Relaxed point defects in CaAlSnN3 (Pmc21)

Each is one defect in a periodic cell, named by the atoms that it adds and removes. Nearby atoms may have rearranged, and its site needn't be the most stable one. Unless it was free, the lattice is the bulk crystal's, which may come from another functional.

Al in place of one N atom (Al17Ca16N47Sn16, charge +3, atomic moments summing to 0.5 μB), loosely relaxed in r2SCAN:
96
Lattice="0 12.0127 0 -10.5519 6.0064 0 0 6.0064 10.6971" pbc="T T T"
Ca -5.306 4.909 0.048
Ca -5.215 10.876 0.025
Al -1.751 5.047 0.112
Sn -3.353 7.952 0.123
Al -1.705 11.126 0.144
Sn -3.415 13.977 0.148
Sn -7.147 7.993 0.196
Sn -7.216 13.986 0.189
Al -8.819 17.117 0.173
Al -9.92 12.103 0.932
N -1.89 5.192 1.98
N -1.955 11.273 2
N -10.506 13.495 2.1
N -8.561 17.253 2.055
N -7.411 8.057 2.247
N -3.061 8.063 2.167
N -3.137 14.061 2.194
N -7.39 14.102 2.266
N -5.244 4.794 2.523
N -10.53 7.63 2.517
N -5.25 10.67 2.451
Ca -0.002 10.091 2.621
Al -1.687 6.897 2.741
Ca -5.251 7.185 2.712
Ca -5.246 13.023 2.683
Sn -3.336 4.011 2.799
Ca -10.489 9.929 2.815
Sn -3.336 10.028 2.795
Sn -7.283 10.132 2.762
Al -1.674 12.946 2.819
Al -8.845 6.927 2.87
Al -8.809 13.061 2.893
Sn -7.149 16.089 2.901
N -1.904 6.731 4.6
N -8.611 12.746 4.676
N -1.951 12.72 4.669
N -3.092 9.912 4.845
N -3.073 15.904 4.844
N -8.576 18.685 4.777
N -7.402 9.903 4.896
N -7.378 15.944 5.002
N -5.253 13.201 5.101
N -5.238 7.282 5.173
N -10.517 10.35 5.224
Ca -5.263 10.831 5.324
N -10.544 16.254 5.306
Ca -5.169 16.958 5.309
Sn -3.3 7.958 5.446
Ca -0.009 13.924 5.371
Al -1.672 5.047 5.451
Sn -7.171 7.959 5.495
Al -8.807 11.028 5.494
Al -1.699 11.045 5.474
Ca -10.547 13.816 5.514
Sn -7.141 13.919 5.456
Sn -3.353 13.941 5.461
Al -8.88 17.015 5.581
N -2.007 5.332 7.289
N -8.496 11.302 7.337
N -2.026 11.305 7.326
N -3.042 8.119 7.499
N -7.366 14.019 7.498
N -3.152 14.076 7.522
N -7.423 20.029 7.594
N -5.187 16.818 7.74
N -8.673 17.181 7.747
Ca -0.184 9.944 7.805
N -5.291 10.686 7.814
N -10.515 13.611 7.941
N -0.041 13.776 7.865
Ca -10.535 22.296 7.862
Ca -5.247 13.018 8.035
Sn -6.988 15.943 8.009
Ca -5.206 19.152 8.008
Sn -3.382 10.045 8.146
Al -1.716 12.964 8.133
Sn -3.303 16.041 8.121
Al -1.695 6.957 8.188
Sn -7.197 10.005 8.174
Al -8.797 12.946 8.209
Al -8.932 19.065 8.168
Al -8.787 16.941 9.787
N -1.944 12.733 10.01
N -8.48 12.761 10.049
N -2.052 18.773 10.017
N -7.308 15.912 10.084
N -3.128 9.925 10.208
N -3.04 15.906 10.178
N -8.792 18.806 10.179
N -7.453 21.922 10.238
Ca -0.2 14.384 10.286
N -5.253 13.262 10.493
N -5.338 19.243 10.495
N -10.535 22.601 10.493
N -10.435 16.573 10.61
Ca -10.534 13.823 10.685

Al in place of one N atom (Al17Ca16N47Sn16, charge +5, atomic moments summing to 0.6 μB), relaxed in r2SCAN:
96
Lattice="0 12.0127 0 -10.5519 6.0064 0 0 6.0064 10.6971" pbc="T T T"
Ca -5.376 4.891 0.031
Al -1.831 4.89 0.138
Al -8.759 5.15 0.193
Sn -3.22 7.915 0.159
Sn -7.074 8.02 0.167
Al -1.746 11.163 0.168
Sn -7.269 13.963 0.164
Sn -3.469 13.98 0.161
Al -10.443 12.331 0.505
N -1.98 5.16 1.979
N -2.018 11.294 2.013
N -10.474 13.245 2.112
N -8.511 17.296 2.057
N -7.42 8.084 2.22
N -3.011 8.073 2.205
N -3.163 14.043 2.198
N -7.42 14.118 2.229
N -5.261 10.693 2.408
N -5.259 4.746 2.504
N -10.546 7.621 2.544
Ca -5.209 7.113 2.681
Ca -10.523 9.958 2.663
Ca -0.006 10.236 2.655
Ca -5.27 13.045 2.7
Sn -3.379 3.966 2.839
Al -1.702 6.836 2.779
Sn -7.168 10.046 2.803
Sn -3.339 10.026 2.837
Al -1.708 12.958 2.845
Al -8.851 6.942 2.888
Al -8.832 13.182 2.9
Sn -7.152 16.097 2.926
N -1.927 6.725 4.615
N -8.567 12.749 4.632
N -1.943 12.706 4.698
N -8.593 18.686 4.78
N -7.402 9.889 4.862
N -3.122 9.936 4.881
N -3.083 15.86 4.878
N -7.382 15.953 5.006
N -5.242 7.268 5.139
N -5.25 13.209 5.125
N -10.515 10.408 5.171
Ca -0.011 13.973 5.326
N -10.546 16.216 5.289
Al -1.698 5.037 5.424
Sn -3.317 7.963 5.445
Ca -5.272 10.866 5.392
Al -8.794 11.044 5.436
Ca -5.164 16.939 5.359
Ca 0 7.759 5.533
Sn -7.166 7.92 5.504
Al -1.679 11.036 5.51
Sn -7.127 13.943 5.482
Sn -3.342 13.9 5.529
Al -8.897 17.008 5.596
N -2.04 5.321 7.26
N -8.436 11.331 7.268
N -1.954 11.286 7.386
N -3.037 8.126 7.486
N -7.38 14.066 7.515
N -3.124 13.998 7.611
N -7.401 20.011 7.589
Ca -10.515 10.406 7.712
N -8.693 17.182 7.748
Ca -0.148 9.858 7.839
N -5.301 10.703 7.837
N -0.008 13.867 7.831
N -5.159 16.787 7.804
N -10.519 13.507 7.973
Sn -7.002 15.99 8.039
Ca -5.183 19.132 8.028
Sn -7.207 9.993 8.145
Sn -3.388 10.05 8.115
Ca -5.274 13.037 8.077
Sn -3.268 15.992 8.121
Al -8.938 19.054 8.143
Al -1.737 6.931 8.182
Al -8.757 12.941 8.199
Al -1.607 12.949 8.166
Al -8.816 16.932 9.915
N -8.358 12.755 10.022
N -2.158 18.757 9.996
Ca -0.081 14.697 10.116
N -7.283 15.962 10.14
N -3.222 9.916 10.181
N -1.616 12.716 10.168
N -2.907 15.837 10.164
N -8.884 18.819 10.158
N -7.548 21.881 10.192
N -5.151 13.258 10.545
N -5.387 19.243 10.498
N -10.525 22.847 10.578
Ca -10.53 13.62 10.669
N -10.473 16.513 10.671
Ca -5.121 16.891 10.663

Al in place of one N atom (Al17Ca16N47Sn16, charge -1, atomic moments summing to 0.3 μB), loosely relaxed in r2SCAN:
96
Lattice="0 12.0127 0 -10.5519 6.0064 0 0 6.0064 10.6971" pbc="T T T"
Al -1.655 5.029 0.08
Sn -7.2 7.971 0.123
Sn -3.364 7.957 0.123
Al -8.899 11.044 0.125
Al -1.647 11.029 0.128
Sn -3.397 13.937 0.131
Sn -7.165 13.956 0.127
Al -8.891 17.055 0.078
N -1.905 5.28 1.941
N -8.634 17.313 1.939
N -1.787 11.233 1.992
N -8.754 11.253 1.988
N -7.482 8.038 2.169
N -3.083 8.012 2.17
N -7.488 14.147 2.171
N -3.076 14.125 2.175
Al -5.254 11.349 2.322
N -0.014 1.692 2.516
N -5.268 4.659 2.475
N -0.001 7.698 2.515
Ca -0.018 4.042 2.7
Ca -5.285 7.142 2.652
Ca -10.509 16.054 2.699
Sn -3.263 4.095 2.78
Al -1.653 6.942 2.781
Al -8.905 6.958 2.781
Sn -7.288 10.035 2.778
Sn -3.246 10.008 2.787
Al -8.89 12.942 2.792
Al -1.669 12.927 2.793
Sn -7.277 16.126 2.777
Ca -5.284 13.926 3.014
N -1.999 6.656 4.627
N -8.56 18.688 4.626
N -8.599 12.714 4.663
N -1.964 12.694 4.665
N -7.405 15.91 4.844
N -3.133 15.89 4.847
N -7.494 9.895 4.878
N -3.035 9.866 4.884
N -5.283 7.238 5.141
N -0.015 4.296 5.197
N -10.52 16.313 5.197
Ca -0.039 7.891 5.307
Ca -5.264 10.899 5.311
N -5.283 13.314 5.34
Ca -5.267 16.891 5.328
Ca -10.532 19.898 5.308
Sn -3.336 7.931 5.45
Sn -7.225 7.954 5.444
Al -1.69 5.013 5.484
Al -8.886 11.031 5.494
Al -1.656 11.016 5.497
Sn -7.253 13.942 5.52
Sn -3.309 13.926 5.52
Al -8.851 17.041 5.482
N -1.991 5.262 7.321
N -8.564 11.284 7.342
N -1.978 11.264 7.345
N -8.549 17.293 7.318
N -3.116 8.051 7.511
N -7.454 20.09 7.505
N -7.463 14.078 7.56
N -3.105 14.057 7.562
N -0.023 7.641 7.818
N -5.269 10.723 7.789
N -5.269 16.739 7.786
Ca -5.29 19.159 7.843
N -10.544 19.651 7.818
Ca -5.286 13.082 7.999
Ca -10.54 16.06 7.958
Ca -10.544 22.065 7.957
Sn -7.193 10.027 8.148
Sn -3.35 10.008 8.149
Sn -7.212 16.036 8.136
Sn -3.331 16.02 8.137
Al -1.698 6.932 8.159
Al -8.902 12.945 8.169
Al -1.66 12.931 8.169
Al -8.862 18.958 8.156
N -8.597 12.75 10.012
N -1.968 12.733 10.012
N -8.557 18.73 10.01
N -2.003 18.713 10.014
N -5.283 19.493 10.145
N -3.106 9.909 10.209
N -7.417 15.945 10.192
N -3.126 15.927 10.193
N -7.434 21.945 10.207
Ca -5.269 17.063 10.299
N -10.549 16.319 10.402
N -10.542 22.323 10.403
N -5.284 13.219 10.492
Ca -0.034 7.928 10.675
Ca -5.267 10.853 10.673
Ca -10.538 19.938 10.675

Al in place of one Ca atom (Al17Ca15N48Sn16, charge +1), loosely relaxed in r2SCAN:
96
Lattice="0 12.0127 0 -10.5519 6.0064 0 0 6.0064 10.6971" pbc="T T T"
Al -1.667 5.059 0.088
Ca -0.002 7.942 0.118
Sn -7.203 7.966 0.136
Sn -3.328 7.957 0.108
Al -8.882 11.067 0.089
Sn -7.225 13.965 0.109
Sn -3.351 13.97 0.137
Al -1.677 11.072 0.155
Al -8.872 17.08 0.155
N -1.965 5.278 1.956
N -8.583 11.288 1.957
N -1.975 11.323 2.028
N -8.574 17.332 2.029
N -7.431 8.079 2.216
N -3.107 8.076 2.182
N -7.446 14.088 2.182
N -3.124 14.081 2.217
N 0 1.69 2.257
N -5.273 4.754 2.436
N -5.275 10.759 2.435
N -0.001 7.68 2.528
Ca -5.269 7.113 2.639
Ca -10.549 10.016 2.58
Ca -5.285 13.116 2.64
Ca -10.549 16.107 2.674
Sn -3.356 4.052 2.78
Al -1.674 6.938 2.811
Al -8.947 7.017 2.795
Sn -3.357 10.05 2.778
Sn -7.192 10.061 2.78
Al -8.877 12.947 2.812
Al -1.605 13.022 2.793
Sn -7.191 16.061 2.779
N -1.95 6.665 4.671
N -8.601 12.677 4.672
N -7.405 9.944 4.842
N -3.106 9.973 4.841
N -1.626 12.946 4.76
N -3.144 15.946 4.842
N -7.444 15.986 4.843
N -8.933 18.962 4.765
N -5.314 7.261 5.097
N -5.237 13.265 5.1
N -10.548 9.968 5.236
N -10.55 16.316 5.153
Ca -0.002 7.941 5.312
Ca -5.279 10.907 5.344
Ca -5.268 16.916 5.344
Sn -3.35 7.961 5.433
Sn -7.2 13.971 5.433
Al -1.672 4.949 5.487
Sn -7.25 7.986 5.451
Al -8.876 10.961 5.487
Al -1.623 11.099 5.468
Sn -3.3 13.988 5.452
Al -0.007 13.959 5.516
Al -8.927 17.111 5.468
N -1.94 5.244 7.329
N -8.608 11.253 7.329
N -1.992 11.288 7.307
N -8.556 17.297 7.306
N -3.138 8.065 7.495
N -7.415 14.076 7.495
N -3.125 14.104 7.521
N -10.551 19.645 7.463
N -7.43 20.113 7.519
N 0 7.664 7.828
N -5.276 10.755 7.807
N -5.27 16.766 7.805
Ca -5.265 13.115 8.015
Ca -10.549 16.082 7.963
Ca -5.289 19.125 8.016
Ca -10.549 22.057 8.021
Al -1.686 6.942 8.126
Sn -3.353 10.034 8.128
Al -8.865 12.949 8.126
Al -1.675 12.97 8.076
Sn -7.193 16.044 8.128
Al -8.875 18.978 8.079
Sn -7.198 10.06 8.165
Sn -3.351 16.065 8.164
N -8.543 12.722 9.983
N -1.906 12.771 9.956
N -2.01 18.726 9.982
N -8.647 18.779 9.958
N -3.126 9.933 10.193
N -7.423 15.943 10.192
N -3.121 15.941 10.227
N -7.427 21.95 10.228
N -5.264 13.279 10.489
N -10.55 16.352 10.456
N -5.289 19.286 10.488
N -10.55 22.343 10.535
Ca -0.003 7.931 10.553
Ca -5.276 10.914 10.68
Ca -5.273 16.921 10.679

Sn in place of one N atom (Al16Ca16N47Sn17, charge +1), loosely relaxed in r2SCAN:
96
Lattice="0 12.0127 0 -10.5519 6.0064 0 0 6.0064 10.6971" pbc="T T T"
Ca -5.271 4.86 0.025
Ca -5.279 10.862 0.024
N 0 4.057 0.096
Sn -7.108 7.916 0.102
Sn -3.316 7.873 0.054
Al -1.726 11.032 0.102
Sn -7.239 13.879 0.053
Sn -3.446 13.922 0.1
Al -8.822 17.04 0.1
Al -1.681 4.958 0.205
Al -8.873 10.966 0.205
N -2.114 5.387 1.971
N -2.032 11.265 1.953
N -8.436 11.391 1.971
N -8.513 17.278 1.951
N -3.123 8.151 2.105
N -7.433 14.159 2.104
Sn -0.004 2.497 2.196
N -7.093 8.009 2.174
N -3.453 14.011 2.173
N -5.223 4.731 2.49
N -0.001 7.606 2.518
N -5.323 10.744 2.488
Ca -10.548 16.125 2.612
Al -8.529 6.931 2.736
Ca -5.079 7.031 2.722
Al -2.018 12.933 2.736
Ca -5.471 13.042 2.718
Sn -3.299 3.967 2.794
Al -1.787 7.071 2.762
Sn -7.245 9.978 2.796
Sn -3.421 10.056 2.774
Al -8.766 13.075 2.761
Sn -7.127 16.064 2.772
Ca -10.55 11.091 3.12
N -2.019 6.705 4.617
N -8.537 12.716 4.618
N -1.952 12.727 4.603
N -8.601 18.738 4.601
N -3.136 9.935 4.827
N -7.417 15.945 4.824
N -7.444 9.884 4.859
N -3.103 15.885 4.859
N -5.27 7.22 5.168
N -5.286 13.232 5.164
N -10.55 16.277 5.16
Ca -0.004 7.85 5.278
Ca -5.302 10.869 5.332
Ca -0.005 14.081 5.337
Ca -5.249 16.869 5.331
N -10.551 10.499 5.394
Al -1.672 11.036 5.437
Al -8.879 17.047 5.436
Al -1.757 5.05 5.543
Sn -7.196 7.925 5.475
Sn -3.363 7.984 5.463
Al -8.793 11.06 5.54
Sn -3.358 13.928 5.476
Sn -7.193 13.993 5.463
N -8.445 11.264 7.336
N -1.937 11.262 7.303
N -8.612 17.274 7.302
N -2.105 17.268 7.339
N -3.106 8.104 7.499
N -3.142 14.017 7.538
N -7.453 14.118 7.498
N -7.413 20.03 7.537
N -0.002 7.534 7.841
N -5.243 10.7 7.774
N -0.003 13.736 7.798
Ca -10.549 16.012 7.829
N -5.306 16.701 7.774
Ca -10.549 22.201 7.946
Ca -5.322 13.055 7.968
Ca -5.237 19.057 7.968
Al -1.772 6.907 8.103
Al -8.782 12.915 8.101
Al -1.649 12.939 8.13
Al -8.906 18.95 8.129
Sn -7.14 9.978 8.158
Sn -3.327 10.053 8.156
Sn -3.409 15.979 8.158
Sn -7.223 16.064 8.158
N -8.437 12.669 9.939
N -2.114 18.673 9.943
N -1.877 12.638 9.994
N -8.68 18.648 9.993
Ca -0.001 7.651 10.229
N -3.127 9.883 10.218
N -7.426 15.891 10.219
N -3.123 15.861 10.195
N -7.424 21.869 10.195
N -5.213 13.191 10.374
N -5.341 19.194 10.377
N -10.549 22.431 10.512
Ca -0.004 13.993 10.607

Sn in place of one N atom (Al16Ca16N47Sn17, charge +3), loosely relaxed in r2SCAN:
96
Lattice="0 12.0127 0 -10.5519 6.0064 0 0 6.0064 10.6971" pbc="T T T"
Ca -5.31 4.903 0.034
Ca -5.258 10.894 0.029
Sn -3.343 1.99 0.146
Al -1.683 5.088 0.101
Sn -7.151 7.937 0.115
Sn -3.371 7.956 0.121
Al -1.725 11.101 0.128
Sn -7.146 13.989 0.171
Al -8.848 17.075 0.153
Sn -9.495 11.636 1.201
N -1.787 5.276 1.987
N -2.082 11.326 1.961
N -8.518 17.267 2.011
N -7.407 8.031 2.176
N -3.158 8.044 2.172
N -7.41 14.095 2.242
N -3.094 14.147 2.193
N -5.242 4.795 2.5
N -10.533 7.53 2.517
N -5.301 10.679 2.475
N -0.114 8.025 2.636
Ca -5.285 7.162 2.705
Sn -7.305 10.065 2.706
Ca -0.047 10.361 2.733
Ca -5.209 13.042 2.674
Sn -3.31 4.105 2.77
Al -8.812 6.918 2.846
Al -1.69 7.023 2.822
Sn -3.366 10.012 2.784
Al -1.719 12.953 2.811
Sn -7.149 16.092 2.881
Ca -0.159 3.76 3.038
Al -8.996 13.437 2.991
N -8.641 12.734 4.645
N -2 6.696 4.651
N -1.972 12.74 4.661
N -8.538 18.672 4.748
N -7.47 9.905 4.818
N -3.1 9.924 4.839
N -3.073 15.921 4.819
N -7.387 15.91 4.971
N -5.24 13.188 5.088
N -5.259 7.315 5.162
N -0.01 4.272 5.279
N -0.01 10.37 5.341
Ca -5.296 10.82 5.281
Ca -5.169 16.979 5.274
Ca -0.073 7.921 5.373
Sn -7.143 13.875 5.429
Al -1.695 5.044 5.508
Sn -7.183 7.977 5.484
Sn -3.333 7.979 5.478
Al -8.869 11.023 5.479
Al -1.74 11.081 5.494
Sn -3.356 13.971 5.458
Ca -10.546 19.811 5.469
Al -8.857 17.019 5.598
N -1.99 5.315 7.334
N -8.529 11.271 7.311
N -2.064 11.342 7.34
N -3.041 8.132 7.527
N -7.333 13.957 7.472
N -3.114 14.099 7.519
N -7.407 20.036 7.572
N -5.17 16.834 7.677
N -8.617 17.152 7.657
Ca -0.214 9.945 7.773
N -5.302 10.659 7.786
N -10.512 13.624 7.864
Sn -6.921 15.882 7.926
N -10.546 19.726 7.915
Ca -10.545 22.204 7.938
Ca -5.195 12.984 7.991
Ca -5.198 19.155 8.013
Sn -3.311 16.05 8.14
Al -1.669 6.958 8.17
Sn -7.211 10.012 8.154
Sn -3.388 10.061 8.164
Al -8.819 12.927 8.153
Al -1.692 12.984 8.176
Al -8.88 19.047 8.161
Al -8.759 16.868 9.574
N -2.004 6.764 10.008
N -8.51 12.71 10
N -1.926 12.774 10.035
N -7.291 15.853 9.993
N -8.588 18.689 10.127
N -3.099 9.968 10.228
N -3.12 15.926 10.197
N -7.46 21.902 10.214
N -5.251 13.228 10.434
N -10.412 16.42 10.369
N -0.011 16.504 10.503
N -5.266 19.271 10.514
Ca -0.074 14.219 10.585
Ca -10.508 13.813 10.669

Sn in place of one N atom (Al16Ca16N47Sn17, charge +5), loosely relaxed in r2SCAN:
96
Lattice="0 12.0127 0 -10.5519 6.0064 0 0 6.0064 10.6971" pbc="T T T"
Sn -7.131 7.977 0.023
Sn -3.312 8.002 0.031
Sn -7.257 14.035 0.029
Sn -3.43 13.968 0.022
Al -1.754 5.035 0.147
Al -8.785 11.057 0.145
Al -1.661 11.063 0.112
Al -8.881 17.092 0.108
N -2.172 5.269 1.966
N -8.354 11.303 1.961
N -8.667 17.336 2.049
N -7.155 8.14 2.109
N -2.951 8.136 2.079
N -1.878 11.306 2.053
N -3.412 14.126 2.106
N -7.645 14.19 2.076
Ca -10.502 15.495 2.238
N -0.005 7.26 2.406
N -5.381 4.789 2.46
N -5.142 10.814 2.474
Ca -5.017 7.1 2.596
Ca -10.54 10.528 2.599
Ca -5.575 13.123 2.585
Sn -3.482 4.044 2.833
Al -1.742 6.884 2.804
Sn -3.312 9.973 2.83
Sn -7.051 10.071 2.834
Al -8.817 12.904 2.805
Sn -7.227 16.019 2.829
Al -8.125 6.883 2.867
Al -2.486 12.845 2.868
Sn -0.023 12.154 3.169
N -2.099 12.793 4.64
N -8.469 18.828 4.647
N -1.974 6.753 4.661
N -8.585 12.778 4.66
N -10.547 16.703 4.72
N -3.066 9.898 4.871
N -7.367 10.01 4.869
N -7.467 15.934 4.87
N -3.164 15.994 4.867
N -5.259 7.311 5.046
N -5.304 13.324 5.036
N -10.543 10.367 5.103
Ca -0.009 7.92 5.35
Ca -5.203 10.981 5.343
Al -1.736 11.094 5.446
Ca -5.323 16.983 5.351
Al -8.809 17.121 5.444
Al -1.676 5.071 5.476
Sn -3.357 7.945 5.521
Sn -7.098 8.087 5.522
Al -8.864 11.091 5.476
Sn -7.202 13.973 5.516
Sn -3.461 14.078 5.522
Ca -0.007 14.102 5.545
N -1.931 5.303 7.337
N -8.609 11.329 7.336
N -1.912 11.269 7.276
N -8.63 17.291 7.277
N -3.128 14.131 7.542
N -7.436 20.158 7.542
N -3.161 8.07 7.567
N -7.403 14.098 7.562
N -5.252 10.791 7.776
N -5.282 16.8 7.781
N -0.008 7.788 7.887
N -0.007 13.687 7.879
Sn -7.184 10.134 8.134
Sn -3.344 10.062 8.104
Al -1.711 12.962 8.107
Ca -5.256 13.127 8.056
Sn -7.197 16.085 8.104
Sn -3.356 16.123 8.139
Al -8.849 18.983 8.107
Ca -5.315 19.136 8.058
Ca -10.54 22.137 8.095
Al -1.687 6.985 8.153
Al -8.872 13.008 8.152
Ca -10.543 16.214 8.202
N -2.041 12.665 9.931
N -8.522 18.693 9.932
N -8.609 12.773 10.038
N -1.955 18.755 10.04
N -3.103 9.899 10.15
N -7.419 10.016 10.202
N -7.428 15.928 10.151
N -3.12 15.994 10.207
Ca -0.012 8.019 10.464
N -5.222 13.264 10.475
Ca -0.011 13.691 10.48
N -5.35 19.279 10.483
N -10.542 22.273 10.603
Ca -5.231 10.913 10.675
N -10.542 16.418 10.681
Ca -5.299 16.926 10.679

Sn in place of one N atom (Al16Ca16N47Sn17, charge -1), loosely relaxed in r2SCAN:
96
Lattice="0 12.0127 0 -10.5519 6.0064 0 0 6.0064 10.6971" pbc="T T T"
Al -1.658 5.034 0.075
Sn -7.193 7.987 0.12
Sn -3.367 7.977 0.12
Al -8.9 11.045 0.118
Al -1.646 11.034 0.12
Sn -7.149 13.947 0.127
Sn -3.412 13.933 0.131
Al -8.889 17.057 0.074
N -1.907 5.286 1.935
N -8.635 17.316 1.933
N -1.774 11.235 1.99
N -8.765 11.252 1.987
N -7.477 8.032 2.173
N -3.085 8.01 2.174
N -7.47 14.136 2.177
N -3.093 14.118 2.182
Sn -5.253 11.384 2.281
N -0.017 1.695 2.511
N -5.27 4.662 2.481
N -10.548 13.707 2.512
Ca -5.282 7.13 2.647
Ca -0.04 4.046 2.697
Ca -10.49 16.057 2.698
Sn -3.259 4.096 2.767
Al -1.649 6.943 2.777
Al -8.909 6.957 2.777
Sn -7.349 10.013 2.806
Sn -3.182 9.989 2.817
Al -8.887 12.941 2.795
Al -1.671 12.929 2.796
Sn -7.283 16.124 2.763
Ca -5.283 13.977 3.107
N -1.996 6.658 4.62
N -8.563 18.687 4.621
N -8.604 12.703 4.666
N -1.955 12.688 4.667
N -7.413 15.901 4.834
N -3.129 15.885 4.838
N -7.498 9.884 4.898
N -3.034 9.86 4.906
N -5.281 7.234 5.14
N -0.017 4.291 5.192
N -10.522 16.306 5.193
Ca -0.041 7.889 5.312
Ca -5.267 10.93 5.309
Ca -5.269 16.878 5.314
Ca -10.527 19.899 5.313
N -5.282 13.35 5.415
Al -1.687 5.015 5.475
Sn -7.225 7.942 5.453
Sn -3.333 7.923 5.459
Al -8.892 11.025 5.506
Al -1.651 11.014 5.51
Sn -7.268 13.938 5.531
Sn -3.293 13.923 5.531
Al -8.856 17.04 5.473
N -1.985 5.273 7.309
N -8.558 17.299 7.307
N -8.57 11.277 7.352
N -1.973 11.262 7.356
N -3.118 8.051 7.517
N -7.45 20.084 7.511
N -7.479 14.068 7.565
N -3.088 14.051 7.566
N -0.025 7.64 7.819
N -5.27 10.731 7.805
N -5.271 16.718 7.755
Ca -5.287 19.153 7.813
N -10.54 19.653 7.819
Ca -5.284 13.094 7.986
Ca -10.538 16.057 7.961
Ca -10.549 22.063 7.96
Sn -7.228 16.03 8.112
Sn -3.317 16.017 8.112
Al -1.698 6.935 8.164
Sn -7.19 10.023 8.153
Sn -3.355 10.008 8.155
Al -8.909 12.939 8.179
Al -1.652 12.929 8.18
Al -8.861 18.958 8.162
N -1.969 12.743 10.023
N -8.593 12.756 10.021
N -8.557 18.734 10.016
N -2.002 18.721 10.019
N -5.282 19.5 10.106
N -3.108 9.907 10.216
N -7.432 15.947 10.165
N -3.111 15.933 10.165
Ca -5.271 17.041 10.203
N -7.434 21.938 10.214
N -0.001 10.317 10.401
N -10.541 22.328 10.4
N -5.282 13.229 10.499
Ca -0.034 7.934 10.677
Ca -5.269 10.862 10.663
Ca -10.534 19.945 10.676

Sn in place of one N atom (Al16Ca16N47Sn17, charge +2, atomic moments summing to 0.6 μB), loosely relaxed in r2SCAN:
96
Lattice="0 12.0127 0 -10.5519 6.0064 0 0 6.0064 10.6971" pbc="T T T"
Sn -7.12 7.914 0.101
Sn -3.32 7.886 0.054
Al -1.707 11.039 0.094
Sn -7.235 13.895 0.052
Sn -3.436 13.918 0.101
Al -8.84 17.046 0.093
Al -1.705 4.958 0.242
Al -8.845 10.966 0.242
N -10.551 10.059 0.305
N -2.15 5.372 2.004
N -1.992 11.296 1.953
N -8.398 11.382 2.004
N -8.554 17.308 1.952
N -3.102 8.165 2.099
Sn -10.55 8.427 2.09
N -7.454 14.175 2.097
N -7.088 8.021 2.176
N -3.464 14.025 2.177
N -5.259 4.742 2.457
N -0.002 7.554 2.537
N -5.288 10.748 2.457
Ca -10.546 16.094 2.608
Ca -5.066 7.031 2.721
Ca -5.488 13.037 2.716
Sn -3.372 3.979 2.81
Al -8.467 6.931 2.782
Al -1.799 7.062 2.785
Sn -7.176 9.987 2.808
Sn -3.391 10.07 2.765
Al -2.084 12.934 2.782
Al -8.756 13.071 2.785
Sn -7.156 16.079 2.762
Ca -10.55 11.08 3.005
N -2.033 6.711 4.63
N -8.523 12.721 4.63
N -1.975 12.746 4.626
N -8.581 18.757 4.625
N -3.128 9.935 4.817
N -7.42 15.947 4.814
N -7.416 9.886 4.859
N -3.13 15.885 4.862
N -5.266 7.226 5.172
Ca -0.003 7.839 5.245
N -5.293 13.234 5.169
N -10.55 16.297 5.162
N -10.55 10.439 5.284
Ca -5.276 10.879 5.353
Al -1.686 11.044 5.426
Ca -0.005 14.02 5.391
Ca -5.27 16.883 5.353
Al -8.863 17.054 5.425
Al -1.751 5.036 5.505
Sn -7.175 7.94 5.507
Sn -3.367 7.991 5.475
Al -8.798 11.045 5.504
Sn -3.382 13.94 5.506
Sn -7.19 14.003 5.473
N -8.481 11.249 7.316
N -1.951 11.263 7.294
N -8.596 17.278 7.293
N -2.067 17.25 7.317
N -3.119 8.101 7.51
N -7.442 14.114 7.508
N -3.135 14.023 7.563
N -7.423 20.036 7.563
Ca -10.546 16.02 7.686
N -0.003 7.546 7.798
N -5.249 10.705 7.799
N -0.004 13.715 7.82
N -5.299 16.708 7.8
Ca -5.309 13.062 7.981
Ca -5.251 19.066 7.981
Ca -10.548 22.169 7.96
Al -1.773 6.901 8.074
Al -8.784 12.91 8.073
Al -1.653 12.923 8.146
Al -8.904 18.934 8.148
Sn -7.154 9.991 8.154
Sn -3.329 10.052 8.16
Sn -3.393 15.993 8.155
Sn -7.222 16.062 8.158
N -8.468 12.681 9.933
N -2.085 18.685 9.934
N -1.886 12.623 10.012
N -8.671 18.634 10.014
Ca -0.002 7.729 10.102
N -3.105 9.873 10.219
N -7.445 15.884 10.217
N -3.113 15.872 10.196
N -7.432 21.882 10.195
N -5.222 13.202 10.384
N -5.333 19.204 10.385
N -10.549 22.398 10.508
Ca -0.005 13.965 10.625
Ca -5.268 10.867 10.694
Ca -5.279 16.869 10.693
